Relaxed surfaces of CaMnSi2O6 (C2/c)

Miller indices refer to the conventional cell with roughly a = 10.0 Å, b = 9.2 Å, c = 5.3 Å, beta = 105.5°. A slab's termination, or an adsorbate's site, needn't be the most stable one. Unless it was free, the lattice is the bulk crystal's, which may come from another functional.

A (110) slab (4 Ca, 4 Mn, 24 O and 8 Si atoms), relaxed in r2SCAN:
40
Lattice="5.2705 0 0 1.2776 6.6166 0 0 0 27.8747" pbc="T T F"
O 3.351 4.03 7.551
O 1.982 0.211 8.081
Mn 2.655 2.241 8.05
Si 3.478 5.28 8.508
O 0.904 2.869 8.877
O 4.925 5.262 9.385
Ca 0.183 0.81 9.499
O 2.264 5.086 9.728
Si 0.851 4.16 9.814
O 3.506 1.982 9.931
Si 3.175 1.639 11.449
O 5.828 3.844 11.355
O 1.731 0.787 11.533
O 4.383 0.522 11.822
Ca 3.922 4.977 11.882
O 3.144 2.845 12.502
Si 0.533 0.51 12.711
O 2.119 5.653 13.207
Mn 1.313 3.7 13.309
O 0.515 1.695 13.787
O 4.754 4.554 14.089
Mn 3.957 2.549 14.567
O 3.151 0.596 14.669
Si 4.736 5.739 15.164
O 2.126 3.403 15.375
Ca 1.348 1.271 15.993
O 6.157 5.727 16.054
O 3.539 5.462 16.342
Si 2.095 4.61 16.427
O 4.712 2.405 16.521
O 1.764 4.267 17.945
O 3.007 1.163 18.148
Si 4.42 2.089 18.061
Ca 5.087 5.439 18.375
O 0.346 0.987 18.49
O 4.367 3.38 18.999
Si 1.792 0.969 19.367
Mn 2.615 4.007 19.825
O 3.289 6.038 19.794
O 1.92 2.218 20.325

A (110) slab with OH added as an adsorbate (4 Ca, 1 H, 4 Mn, 25 O and 8 Si atoms, net moment 1 μB), relaxed in r2SCAN with the first 30 atoms held:
42
Lattice="5.2705 0 0 1.2776 6.6166 0 0 0 27.8747" pbc="T T F"
O 3.351 4.03 6.301
O 1.982 0.211 6.831
Mn 2.655 2.241 6.8
Si 3.478 5.28 7.258
O 0.904 2.869 7.627
O 4.925 5.262 8.135
Ca 0.183 0.81 8.249
O 2.264 5.086 8.478
Si 0.851 4.16 8.564
O 3.506 1.982 8.681
O 5.828 3.844 10.105
Si 3.175 1.639 10.199
O 1.731 0.787 10.283
O 4.383 0.522 10.572
Ca 3.922 4.977 10.632
O 3.144 2.845 11.252
Si 0.533 0.51 11.461
O 2.119 5.653 11.957
Mn 1.313 3.7 12.059
O 0.515 1.695 12.537
O 4.754 4.554 12.839
Mn 3.957 2.549 13.317
O 3.151 0.596 13.419
Si 4.736 5.739 13.914
O 2.126 3.403 14.125
Ca 1.348 1.271 14.743
O 6.157 5.727 14.804
O 3.539 5.462 15.092
Si 2.095 4.61 15.177
O 4.712 2.405 15.271
O 1.753 4.199 16.674
O 2.964 1.165 16.85
Si 4.354 2.109 16.794
O 0.29 1.046 17.302
Ca 5.222 5.464 17.339
O 4.193 3.395 17.759
Si 1.781 0.971 18.076
Mn 2.553 4.038 18.546
O 3.277 6.036 18.483
O 1.995 2.246 19.021
O 1.032 4.752 19.309
H 5.815 4.007 19.682

A (110) slab with H added as an adsorbate (4 Ca, 1 H, 4 Mn, 24 O and 8 Si atoms, net moment 1 μB), relaxed in r2SCAN+U with the first 11 atoms held:
41
Lattice="5.2794 0 0 1.284 6.6263 0 0 0 27.8948" pbc="T T F"
O 3.353 4.064 6.287
O 1.965 0.224 6.832
Mn 2.648 2.266 6.802
Si 3.471 5.303 7.256
O 0.884 2.889 7.63
O 4.914 5.283 8.142
Ca 0.184 0.827 8.267
O 2.251 5.104 8.472
Si 0.835 4.182 8.564
O 3.508 1.988 8.686
O 5.826 3.867 10.105
Si 3.173 1.648 10.203
O 1.723 0.801 10.29
O 4.379 0.528 10.579
Ca 3.924 4.989 10.649
O 3.144 2.851 11.257
Si 0.523 0.52 11.464
O 2.124 5.68 11.967
Mn 1.308 3.722 12.065
O 0.508 1.702 12.543
O 4.757 4.566 12.861
Mn 3.955 2.555 13.338
O 3.179 0.586 13.486
Si 4.745 5.727 13.969
O 2.121 3.393 14.107
Ca 1.315 1.265 14.72
O 6.16 5.68 14.869
O 3.529 5.448 15.111
Si 2.109 4.567 15.2
O 4.708 2.459 15.336
O 1.831 4.141 16.704
O 2.855 1.266 16.842
Si 4.332 2.072 16.838
O 0.213 0.879 17.232
Ca 5.19 5.261 17.241
O 4.317 3.241 17.919
Si 1.701 0.835 17.984
O 3.437 6.023 18.433
Mn 2.57 4.121 18.741
O 1.709 1.979 19.153
H 0.861 2.257 19.53

A (110) slab with H added as an adsorbate (4 Ca, 1 H, 4 Mn, 24 O and 8 Si atoms, net moment 1 μB), relaxed in r2SCAN+U with the first 11 atoms held:
41
Lattice="5.2794 0 0 1.284 6.6263 0 0 0 27.8948" pbc="T T F"
O 3.353 4.064 6.287
O 1.965 0.224 6.832
Mn 2.648 2.266 6.802
Si 3.471 5.303 7.256
O 0.884 2.889 7.63
O 4.914 5.283 8.142
Ca 0.184 0.827 8.267
O 2.251 5.104 8.472
Si 0.835 4.182 8.564
O 3.508 1.988 8.686
O 5.826 3.867 10.105
Si 3.177 1.651 10.206
O 1.726 0.805 10.297
O 4.386 0.534 10.579
Ca 3.919 4.986 10.637
O 3.15 2.853 11.261
Si 0.525 0.522 11.471
O 2.125 5.678 11.965
Mn 1.315 3.713 12.056
O 0.507 1.697 12.56
O 4.757 4.571 12.829
Mn 3.976 2.567 13.372
O 3.187 0.608 13.468
Si 4.753 5.742 13.925
O 2.122 3.384 14.107
Ca 1.34 1.272 14.752
O 6.156 5.672 14.822
O 3.537 5.445 15.056
Si 2.111 4.586 15.171
O 4.707 2.505 15.428
O 1.879 4.22 16.698
O 3.127 0.886 16.911
Si 4.468 1.878 16.898
O 0.502 0.857 17.079
Ca 5.016 4.874 17.068
H 2.605 5.131 17.785
Si 1.863 0.716 18.028
O 4.41 2.97 18.049
O 3.214 5.722 18.333
O 2.018 1.655 19.253
Mn 3.416 2.93 19.931

A (110) slab with H added as an adsorbate (4 Ca, 1 H, 4 Mn, 24 O and 8 Si atoms, net moment 1 μB), relaxed in r2SCAN+U with the first 11 atoms held:
41
Lattice="5.2794 0 0 1.284 6.6263 0 0 0 27.8948" pbc="T T F"
O 3.353 4.064 6.287
O 1.965 0.224 6.832
Mn 2.648 2.266 6.802
Si 3.471 5.303 7.256
O 0.884 2.889 7.63
O 4.914 5.283 8.142
Ca 0.184 0.827 8.267
O 2.251 5.104 8.472
Si 0.835 4.182 8.564
O 3.508 1.988 8.686
O 5.826 3.867 10.105
Si 3.177 1.645 10.203
O 1.734 0.787 10.29
O 4.39 0.531 10.573
Ca 3.926 4.992 10.65
O 3.141 2.853 11.255
Si 0.531 0.517 11.465
O 2.119 5.674 11.971
Mn 1.304 3.717 12.066
O 0.521 1.71 12.529
O 4.755 4.573 12.864
Mn 3.956 2.552 13.315
O 3.166 0.584 13.46
Si 4.737 5.735 13.968
O 2.13 3.398 14.161
Ca 1.327 1.252 14.73
O 6.161 5.722 14.854
O 3.518 5.469 15.122
O 4.778 2.518 15.226
Si 2.089 4.619 15.18
O 2.944 1.312 16.726
Si 4.389 2.185 16.74
O 1.711 4.33 16.731
O 0.278 1.05 17.195
H 1.918 3.608 17.395
Ca 5.056 5.557 17.371
O 4.307 3.445 17.712
Si 1.767 1.163 18.013
O 3.41 6.374 18.615
O 1.836 2.582 18.728
Mn 3.362 3.62 19.625

A (110) slab with H added as an adsorbate (4 Ca, 1 H, 4 Mn, 24 O and 8 Si atoms, net moment 1 μB), relaxed in r2SCAN+U with the first 11 atoms held:
41
Lattice="5.2794 0 0 1.284 6.6263 0 0 0 27.8948" pbc="T T F"
O 3.353 4.064 6.287
O 1.965 0.224 6.832
Mn 2.648 2.266 6.802
Si 3.471 5.303 7.256
O 0.884 2.889 7.63
O 4.914 5.283 8.142
Ca 0.184 0.827 8.267
O 2.251 5.104 8.472
Si 0.835 4.182 8.564
O 3.508 1.988 8.686
O 5.826 3.867 10.105
Si 3.175 1.649 10.203
O 1.726 0.8 10.292
O 4.382 0.531 10.579
Ca 3.93 4.993 10.657
O 3.146 2.854 11.256
Si 0.525 0.519 11.464
O 2.124 5.679 11.969
Mn 1.31 3.72 12.065
O 0.511 1.702 12.542
O 4.763 4.565 12.875
Mn 3.957 2.554 13.335
O 3.183 0.584 13.475
Si 4.747 5.73 13.978
O 2.122 3.395 14.112
Ca 1.324 1.25 14.706
O 6.163 5.696 14.876
O 3.519 5.466 15.104
Si 2.106 4.58 15.193
O 4.713 2.412 15.323
O 1.838 4.151 16.699
Si 4.391 2.082 16.846
O 2.949 1.212 16.928
O 0.289 0.918 17.26
Ca 5.256 5.326 17.373
O 4.376 3.271 17.898
Si 1.751 0.89 18.043
O 3.396 6.075 18.59
Mn 2.585 4.201 18.662
O 1.758 2.17 19.101
H 0.877 2.491 19.371

A (110) slab with H added as an adsorbate (4 Ca, 1 H, 4 Mn, 24 O and 8 Si atoms, net moment 1 μB), relaxed in r2SCAN+U with the first 11 atoms held:
41
Lattice="5.2794 0 0 1.284 6.6263 0 0 0 27.8948" pbc="T T F"
O 3.353 4.064 6.287
O 1.965 0.224 6.832
Mn 2.648 2.266 6.802
Si 3.471 5.303 7.256
O 0.884 2.889 7.63
O 4.914 5.283 8.142
Ca 0.184 0.827 8.267
O 2.251 5.104 8.472
Si 0.835 4.182 8.564
O 3.508 1.988 8.686
O 5.826 3.867 10.105
Si 3.173 1.651 10.204
O 1.724 0.804 10.29
O 4.38 0.531 10.582
Ca 3.928 4.996 10.648
O 3.149 2.856 11.257
Si 0.524 0.52 11.466
O 2.126 5.679 11.967
Mn 1.31 3.721 12.063
O 0.507 1.702 12.544
O 4.762 4.569 12.861
Mn 3.961 2.557 13.34
O 3.183 0.59 13.487
Si 4.75 5.729 13.968
O 2.126 3.391 14.102
Ca 1.318 1.26 14.724
O 6.167 5.681 14.862
O 3.534 5.448 15.111
Si 2.114 4.565 15.195
O 4.718 2.459 15.344
O 1.83 4.137 16.697
Si 4.342 2.076 16.847
O 2.868 1.262 16.85
O 0.224 0.885 17.245
Ca 5.195 5.258 17.236
O 4.312 3.247 17.926
Si 1.715 0.824 17.988
O 3.437 6.004 18.423
Mn 2.547 4.119 18.734
O 1.747 1.96 19.165
H 0.922 2.187 19.613

A (110) slab (4 Ca, 4 Mn, 24 O and 8 Si atoms), relaxed in r2SCAN+U with the first 11 atoms held:
40
Lattice="5.2794 0 0 1.284 6.6263 0 0 0 27.8948" pbc="T T F"
O 3.353 4.064 6.287
O 1.965 0.224 6.832
Mn 2.648 2.266 6.802
Si 3.471 5.303 7.256
O 0.884 2.889 7.63
O 4.914 5.283 8.142
Ca 0.184 0.827 8.267
O 2.251 5.104 8.472
Si 0.835 4.182 8.564
O 3.508 1.988 8.686
O 5.826 3.867 10.105
Si 3.178 1.651 10.205
O 1.732 0.799 10.293
O 4.391 0.539 10.581
Ca 3.921 4.994 10.633
O 3.145 2.859 11.254
Si 0.533 0.522 11.471
O 2.123 5.674 11.962
Mn 1.309 3.717 12.065
O 0.516 1.704 12.549
O 4.753 4.57 12.846
Mn 3.958 2.557 13.33
O 3.145 0.6 13.431
Si 4.736 5.752 13.924
O 2.123 3.415 14.14
Ca 1.348 1.279 14.763
O 6.158 5.736 14.812
O 3.536 5.476 15.101
Si 2.09 4.624 15.189
O 4.722 2.407 15.29
O 1.761 4.287 16.708
Si 4.431 2.091 16.83
O 3.013 1.172 16.92
Ca 5.083 5.447 17.129
O 0.35 0.989 17.254
O 4.384 3.384 17.764
Si 1.795 0.971 18.139
Mn 2.62 4.009 18.592
O 3.304 6.051 18.562
O 1.913 2.211 19.106

A (11-1) slab (6 Ca, 6 Mn, 36 O and 12 Si atoms), relaxed in r2SCAN+U:
60
Lattice="6.7496 0 0 -0.4108 7.7268 0 0 0 27.8735" pbc="T T F"
O 3.303 2.577 7.574
Ca 5.343 1.452 7.808
O 5.39 7.084 8.024
O 5.795 3.663 8.422
Mn 3.815 4.41 8.354
O 2.882 0.214 8.656
Si 2.56 1.754 8.738
O 1.665 4.582 8.88
O 0.953 2.056 9.01
Si 0.417 3.651 9.245
Si 5.317 6.799 9.579
O 4.169 5.691 9.945
Mn 1.968 6.357 9.916
O 3.318 2.36 10.173
O 5.25 0.583 10.316
O -0.061 6.578 10.383
O 0.031 3.662 10.879
Si 3.956 1.182 11.129
O 2.838 0.121 11.513
Ca 0.585 0.852 11.487
Ca 4.391 4.395 11.809
O 2.152 4.957 11.963
Si 0.932 3.964 12.265
O 4.592 1.989 12.433
O 1.349 2.528 12.818
O 4.624 6.316 13.069
O -0.192 4.644 13.297
Mn 2.519 6.63 13.282
O 0.38 7.294 13.416
Si 6.048 6.167 13.762
Si 4.434 1.858 14.109
O 3.353 0.731 14.455
Mn 1.215 1.394 14.588
O 3.925 3.381 14.574
O 5.858 1.709 14.801
O 2.383 5.497 15.053
O 5.89 6.036 15.438
Si 2.801 4.061 15.606
O 1.582 3.068 15.908
Ca 6.092 3.63 16.059
O 1.306 0.177 16.358
Ca 3.148 7.173 16.383
Si -0.223 6.844 16.742
O 3.701 4.363 16.992
O 3.793 1.447 17.488
O 5.232 7.442 17.555
O 0.414 5.665 17.698
O 6.313 2.335 17.924
Mn 1.764 1.668 17.955
Si 5.165 1.227 18.291
Si 3.315 4.375 18.626
O 2.779 5.97 18.86
O 2.068 3.444 18.991
Si 1.172 6.271 19.132
O 1.26 0.084 19.215
O 4.686 4.363 19.45
Mn -0.083 3.616 19.516
O 5.093 0.942 19.846
Ca 5.14 6.574 20.062
O 0.43 5.448 20.297

A (010) slab (6 Ca, 6 Mn, 36 O and 12 Si atoms), relaxed in r2SCAN+U:
60
Lattice="5.2794 0 0 -2.7115 9.6193 0 0 0 28.5791" pbc="T T F"
O 4.874 1.358 7.555
O 0.334 8.262 7.555
Ca 1.32 0 7.968
Si 4.376 2.059 8.865
Si 0.832 7.56 8.865
O 4.238 3.661 8.952
O 0.97 5.958 8.952
Mn 2.604 4.81 9.054
O 2.864 1.458 9.423
O 2.344 8.161 9.423
O 0.232 1.506 10.034
O -0.304 8.114 10.034
Si 1.73 2.016 10.563
O 1.763 3.627 10.589
Mn -0.036 4.81 10.555
O 3.445 5.993 10.589
Si -1.802 7.604 10.563
Ca 3.96 0 11.515
O 2.107 1.294 11.925
O -2.179 8.325 11.925
O -0.817 3.526 12.083
O 0.746 6.093 12.083
Ca 2.604 4.81 12.516
Mn 1.32 0 13.432
O 4.776 1.167 13.431
Si -0.511 2.771 13.444
Si 0.439 6.848 13.444
O 0.431 8.453 13.431
O 0.924 3.345 14.092
O -0.996 6.274 14.092
O 3.564 3.345 14.487
O 1.644 6.274 14.487
Mn 3.96 0 15.147
O 2.137 1.167 15.148
Si 2.128 2.771 15.135
Si 3.079 6.848 15.135
O -2.208 8.453 15.148
Ca -0.036 4.81 16.062
O 1.822 3.526 16.496
O 3.385 6.093 16.496
O 4.747 1.294 16.654
O 0.461 8.325 16.654
Ca 1.32 0 17.064
Si 4.37 2.016 18.016
O -0.877 3.627 17.99
Mn 2.604 4.81 18.024
O 0.805 5.993 17.99
Si 0.838 7.603 18.016
O 2.872 1.506 18.545
O 2.336 8.114 18.545
O 0.224 1.458 19.156
O -0.296 8.161 19.156
Mn -0.036 4.81 19.524
O 1.598 3.661 19.627
O -1.67 5.958 19.627
Si 1.736 2.059 19.714
Si -1.808 7.56 19.714
Ca 3.96 0 20.611
O 2.234 1.358 21.024
O -2.306 8.262 21.024

A (10-1) slab (10 Ca, 10 Mn, 60 O and 20 Si atoms), relaxed in r2SCAN+U:
100
Lattice="9.116 0 0 0 9.9941 0 0 0 28.0697" pbc="T T F"
O 1.98 2.484 7.49
O 2.595 7.481 7.489
O 0.258 4.541 7.943
O 4.318 9.538 7.943
Mn 3.31 1.233 8.047
Mn 1.266 6.229 8.047
Si 1.282 3.438 8.547
O 5.06 3.914 8.509
Si 3.293 8.435 8.547
O 8.631 8.911 8.509
Ca 6.818 0.127 8.599
Ca 6.873 5.124 8.599
O 2.49 4.321 9.369
O 2.085 9.318 9.369
O 0.592 2.482 9.728
Si 4.026 3.635 9.673
O 3.983 7.479 9.728
Si 0.549 8.633 9.673
O 3.771 2.047 9.97
O 0.804 7.044 9.969
O 7.157 1.768 10.139
O 6.534 6.765 10.139
O 7.924 4.32 10.274
O 5.766 9.317 10.274
Si 8.292 2.806 10.56
Si 5.399 7.803 10.56
O 4.425 4.453 11.068
O 0.15 9.45 11.068
Ca 2.001 1.062 11.258
Ca 2.574 6.059 11.258
Mn 5.572 1 11.438
Mn 8.118 5.997 11.438
O 8.779 2.672 12.153
O 4.911 7.669 12.153
O 3.727 0.116 12.467
Si 5.254 4.242 12.501
O 0.847 5.113 12.467
Si 8.437 9.239 12.501
O 7.066 0.047 12.617
O 6.625 5.044 12.618
O 5.359 2.656 12.83
O 2.203 2.758 12.778
O 8.332 7.653 12.83
O 2.372 7.755 12.778
Si 0.838 3.571 12.969
Si 3.736 8.568 12.969
O 0.344 0.063 13.536
O 4.231 5.06 13.536
Mn 3.659 1.79 14.035
Ca 7.334 1.79 14.035
Mn 0.915 6.788 14.035
Ca 6.357 6.788 14.035
O 0.344 3.518 14.534
O 4.231 8.515 14.533
Si 0.838 0.01 15.101
Si 3.736 5.007 15.101
O 5.359 0.925 15.239
O 8.332 5.922 15.239
O 2.203 0.823 15.292
O 2.372 5.82 15.292
O 7.066 3.534 15.452
O 6.625 8.531 15.452
O 3.727 3.465 15.603
Si 8.437 4.336 15.569
O 0.847 8.462 15.603
Si 5.254 9.333 15.569
O 8.779 0.909 15.917
O 4.911 5.906 15.917
Mn 5.572 2.58 16.632
Mn 8.118 7.578 16.632
Ca 2.001 2.519 16.812
Ca 2.574 7.516 16.811
O 0.15 4.125 17.002
O 4.425 9.122 17.002
Si 8.292 0.775 17.51
Si 5.399 5.772 17.51
O 5.766 4.258 17.796
O 7.924 9.255 17.796
O 7.157 1.813 17.931
O 6.534 6.81 17.931
O 3.771 1.534 18.1
O 0.804 6.531 18.1
O 0.592 1.099 18.341
O 3.983 6.096 18.341
Si 0.549 4.942 18.397
Si 4.026 9.94 18.397
O 2.085 4.257 18.701
O 2.49 9.254 18.7
Si 1.282 0.143 19.522
Ca 6.818 3.454 19.471
Si 3.293 5.14 19.522
Ca 6.873 8.451 19.471
O 8.631 4.664 19.561
O 5.06 9.661 19.561
Mn 3.31 2.348 20.023
Mn 1.266 7.346 20.023
O 4.318 4.037 20.127
O 0.258 9.034 20.127
O 1.98 1.097 20.58
O 2.595 6.094 20.58

A (001) slab (6 Ca, 6 Mn, 36 O and 12 Si atoms), relaxed in r2SCAN+U with the first 24 atoms held:
60
Lattice="6.7496 0 0 -0.5935 6.7234 0 0 0 30.3446" pbc="T T F"
O 5.895 1.943 11.831
O 1.905 4.194 12.611
O -0.079 6.494 12.633
O 3.274 2.022 13.413
O 5.332 4.466 13.489
Si 2.142 3.077 13.835
Mn 5.413 2.383 13.897
Ca 2.383 6.445 13.897
Si 5.798 5.909 13.959
O 0.745 2.486 14.305
O 5.241 0.22 14.381
O 2.648 3.997 15.161
O 0.183 5.772 15.183
O 2.679 0.559 16.039
O 4.932 2.825 15.963
Mn 4.76 0.662 16.447
Ca 0.447 3.323 16.447
Si 3.781 3.859 16.386
Si 0.688 6.691 16.509
O 0.15 1.023 16.932
O 4.248 5.303 16.856
O 2.91 3.275 17.712
O 0.925 5.574 17.734
O 4.278 1.102 18.514
O 0.82 5.507 7.758
O 2.083 3.038 8.086
Ca 1.717 0.813 8.479
Mn 4.171 3.308 8.502
Si 0.921 4.111 8.49
O 3.925 5.312 8.634
O 6.256 3.349 8.85
O 4.035 1.157 9.272
Si 4.107 6.471 9.642
O 1.321 4.565 10.153
O 5.653 6.57 10.229
O 1.57 1.332 10.793
O 3.794 3.592 10.795
Ca 6.027 4.126 11.109
Si 2.588 4.576 11.122
O 3.264 6.092 11.186
Mn 3.538 1.654 11.298
Si 0.193 0.818 11.382
Mn -0.115 1.392 19.046
Si 3.23 2.227 18.962
O 6.316 3.677 19.158
Si 0.242 5.193 19.223
Ca 3.553 5.643 19.235
O 5.786 6.177 19.549
O 1.853 1.713 19.552
O 3.926 3.199 20.115
O 1.509 5.203 20.192
Si 5.472 3.297 20.702
O 6.138 1.889 21.073
O 3.323 6.42 21.495
O 5.654 4.457 21.711
Mn 5.408 6.461 21.842
Ca 1.707 2.232 21.865
Si 1.909 5.658 21.855
O 1.34 0.008 22.259
O 2.009 4.262 22.586

A (001) slab (8 Ca, 8 Mn, 48 O and 16 Si atoms), relaxed in r2SCAN+U with the first 24 atoms held:
80
Lattice="6.7496 0 0 -0.5935 6.7234 0 0 0 35.4454" pbc="T T F"
O 5.241 0.22 14.381
O 2.648 3.997 15.161
O 0.183 5.772 15.183
O 2.679 0.559 16.039
O 4.932 2.825 15.963
Mn 4.76 0.662 16.447
Ca 0.447 3.323 16.447
Si 3.781 3.859 16.386
Si 0.688 6.691 16.509
O 0.15 1.023 16.932
O 4.248 5.303 16.856
O 2.91 3.275 17.712
O 0.925 5.574 17.734
O 4.278 1.102 18.514
O 6.336 3.546 18.59
Si 3.147 2.158 18.936
Mn 6.417 1.463 18.998
Ca 3.387 5.526 18.998
Si 0.053 4.99 19.06
O 1.749 1.566 19.406
O 5.652 6.024 19.482
O 3.652 3.077 20.262
O 1.187 4.852 20.284
O 5.936 1.905 21.064
O 0.856 5.584 7.82
O 2.114 3.111 8.082
Ca 1.696 0.907 8.502
Mn 4.193 3.362 8.471
Si 0.949 4.167 8.51
O 4.007 5.369 8.593
O 6.289 3.375 8.819
O 4.07 1.21 9.238
Si 4.14 6.522 9.619
O 1.319 4.569 10.2
O 5.671 6.567 10.283
O 1.5 1.454 10.807
O 3.791 3.637 10.757
Ca 6.008 4.098 11.058
Si 2.619 4.646 11.124
O 3.257 6.166 11.113
Mn 3.503 1.691 11.265
Si 0.169 0.852 11.427
O 5.767 1.9 11.84
O 2.083 4.388 12.687
O 0.005 6.625 12.733
O 3.203 2.033 13.362
O 5.33 4.527 13.364
Mn 5.393 2.448 13.849
Si 2.138 3.154 13.815
Si 5.821 5.93 13.932
Ca 2.366 6.495 13.903
O 0.71 2.617 14.246
O 3.125 6.232 21.199
Ca 1.468 2.354 21.543
Si 4.763 2.919 21.513
Si 1.697 5.695 21.63
Mn 5.192 6.401 21.597
O 1.225 0.093 22.083
O 5.254 4.322 22.081
O 3.829 2.224 22.712
O 1.752 4.461 22.759
O 5.411 0.225 23.605
Si 4.259 1.273 24.018
Mn 0.925 0.435 24.18
O 0.578 2.683 24.332
Si 1.215 4.203 24.321
Ca 4.576 4.751 24.387
O 2.928 0.672 24.638
O 0.044 5.212 24.688
O 4.914 2.282 25.163
O 2.515 4.28 25.246
Si 6.445 2.327 25.827
O 0.359 0.915 26.207
O 4.295 5.474 26.626
Ca 2.732 1.219 26.944
O -0.172 3.481 26.852
Si 2.886 4.682 26.935
Mn -0.359 5.487 26.975
O 1.72 5.738 27.363
O 2.979 3.265 27.625

A (021) slab (8 Ca, 8 Mn, 48 O and 16 Si atoms), relaxed in r2SCAN+U:
80
Lattice="7.7377 0 0 3.0845 8.8018 0 0 0 29.6847" pbc="T T F"
O 3.476 7.416 7.015
Ca 6.839 0.138 7.779
O 7.898 8.359 7.759
O 5.562 5.958 8.138
Si 4.502 7.15 8.166
O 5.279 8.629 8.487
Si 3.79 0.051 8.82
O 3.807 1.575 9.345
Mn 6.744 5.67 9.607
O 3.612 7.103 9.607
O 7.061 1.254 9.75
Mn 4.328 3.333 10.144
O 7.029 7.794 10.22
Ca 1.616 1.335 10.337
O 7.881 4.633 10.85
O 4.934 5.232 10.895
Si 3.851 6.454 11.072
O 2.501 3.306 11.193
Si 6.602 1.364 11.292
O 5.562 2.586 11.617
Si 9.267 4.494 11.643
O 2.367 5.889 11.572
Si 7.31 8.323 11.749
O 8.884 8.78 11.836
O 3.198 0.697 12.084
O 7.943 1.555 12.159
O 4.18 7.492 12.242
Ca 6.354 4.494 12.655
O 7.184 7.092 12.854
Mn 3.915 2.425 13.068
O 8.785 4.409 13.245
Mn 1.49 0.45 13.376
Ca 9.911 7.252 13.53
O 4.313 4.317 13.766
O 2.2 2.274 14.406
O 5.135 1.48 14.503
Si 6.883 7.165 14.531
Si 8.902 3.476 14.614
O 7.574 0.29 14.803
O 7.322 2.946 14.845
O 6.139 5.714 14.845
O 5.887 8.37 14.886
Si 4.558 5.184 15.075
Si 6.578 1.495 15.159
O 8.326 7.18 15.187
O 3.523 6.386 15.284
O 9.147 4.343 15.924
Ca 3.55 1.408 16.161
Mn 4.233 8.21 16.314
O 4.675 4.25 16.444
Mn 9.546 6.235 16.623
O 6.276 1.568 16.835
Ca 7.106 4.166 17.035
O 1.543 1.168 17.447
O 5.518 7.105 17.53
O 10.263 7.963 17.606
Si 6.15 0.337 17.941
O 7.661 8.681 17.853
Si 4.193 4.166 18.047
O 3.355 2.771 18.118
O 7.898 6.074 18.073
Si 6.858 7.296 18.398
O 3.221 5.354 18.496
Si 1.871 2.206 18.618
O 8.526 3.428 18.795
O 5.579 4.028 18.84
Ca 4.107 7.324 19.353
O 6.431 0.866 19.47
Mn 9.132 5.326 19.546
O 6.4 7.406 19.939
O 2.109 1.556 20.083
Mn 6.715 2.99 20.083
O 9.654 7.084 20.344
Si 9.67 8.609 20.87
O 0.443 0.03 21.204
Si 1.22 1.51 21.524
O 7.898 2.702 21.551
O 5.562 0.299 21.93
Ca 6.62 8.522 21.911
O 2.247 1.245 22.675

A (22-1) slab (8 Ca, 8 Mn, 48 O and 16 Si atoms), relaxed in r2SCAN+U with the first 36 atoms held:
80
Lattice="6.7496 0 0 -1.4151 11.3106 0 0 0 26.4496" pbc="T T F"
O 3.015 2.278 11.026
O 4.604 8.816 10.988
Si 5.109 7.222 11.245
Ca 5.28 1.626 11.266
O 5.577 3.92 11.436
O 1.357 4.925 11.403
Mn 3.496 4.332 11.519
Si 3.47 9.86 11.641
Si 1.864 1.45 11.776
Mn 1.839 6.978 11.898
O 3.978 6.386 12.015
O -0.243 7.391 11.982
Si 0.225 4.088 12.172
Ca 0.055 9.685 12.151
O 0.73 2.495 12.429
O 2.32 9.033 12.392
O 4.342 10.804 12.741
O 2.33 0.403 12.875
O 3.415 3.801 13.574
O -0.012 4.71 13.709
O 5.015 1.709 14.02
O 2.01 6.481 14.058
Si 5.52 0.115 14.277
Ca 4.275 5.829 14.298
O 0.352 9.128 14.435
O 4.573 8.123 14.468
Mn 2.491 8.536 14.552
Si 3.881 2.753 14.673
Si 0.86 5.654 14.808
Mn 0.835 11.182 14.93
O 0.168 0.284 15.014
O 2.974 10.589 15.047
Ca 0.466 2.578 15.183
Si -0.779 8.292 15.204
O 2.731 1.926 15.424
O -0.274 6.699 15.461
O 3.716 6.579 7.559
O 0.394 7.845 7.851
O 5.665 4.739 8.045
Ca 4.891 8.553 8.115
O 2.683 9.382 8.069
O 2.516 0.711 8.43
O 5.283 10.918 8.356
Mn 3.166 11.258 8.535
O 0.94 3.309 8.624
Si 6.144 3.328 8.611
Si 4.395 5.675 8.64
Ca 1.346 5.837 8.613
Si 1.444 8.631 8.797
O 5.119 2.18 8.893
Mn 2.862 2.629 8.956
Si -0.1 11.201 9.146
O 3.379 4.625 9.325
O 5.232 6.619 9.71
O 0.508 9.753 9.666
O 1.996 7.54 9.868
O 0.94 0.659 10.616
O 3.059 10.965 10.57
O 4.805 3.544 15.834
O 1.271 4.55 15.88
O 2.334 7.974 16.581
O -0.902 8.895 16.739
O 3.822 5.761 16.784
O 0.952 10.889 17.125
Si 4.431 4.313 17.304
Mn 2.884 1.575 17.493
O 0.627 2.024 17.556
Si 2.886 6.883 17.653
O 4.806 0.894 17.824
Si 6.351 0.876 17.838
Ca 2.985 9.678 17.835
Si -0.064 9.839 17.81
Mn 1.164 4.256 17.915
O 3.229 3.492 18.019
O 5.796 4.596 18.094
Ca -0.561 6.961 18.335
O 1.647 6.132 18.381
O -1.334 10.776 18.404
O 3.936 7.669 18.599
O 0.614 8.935 18.891
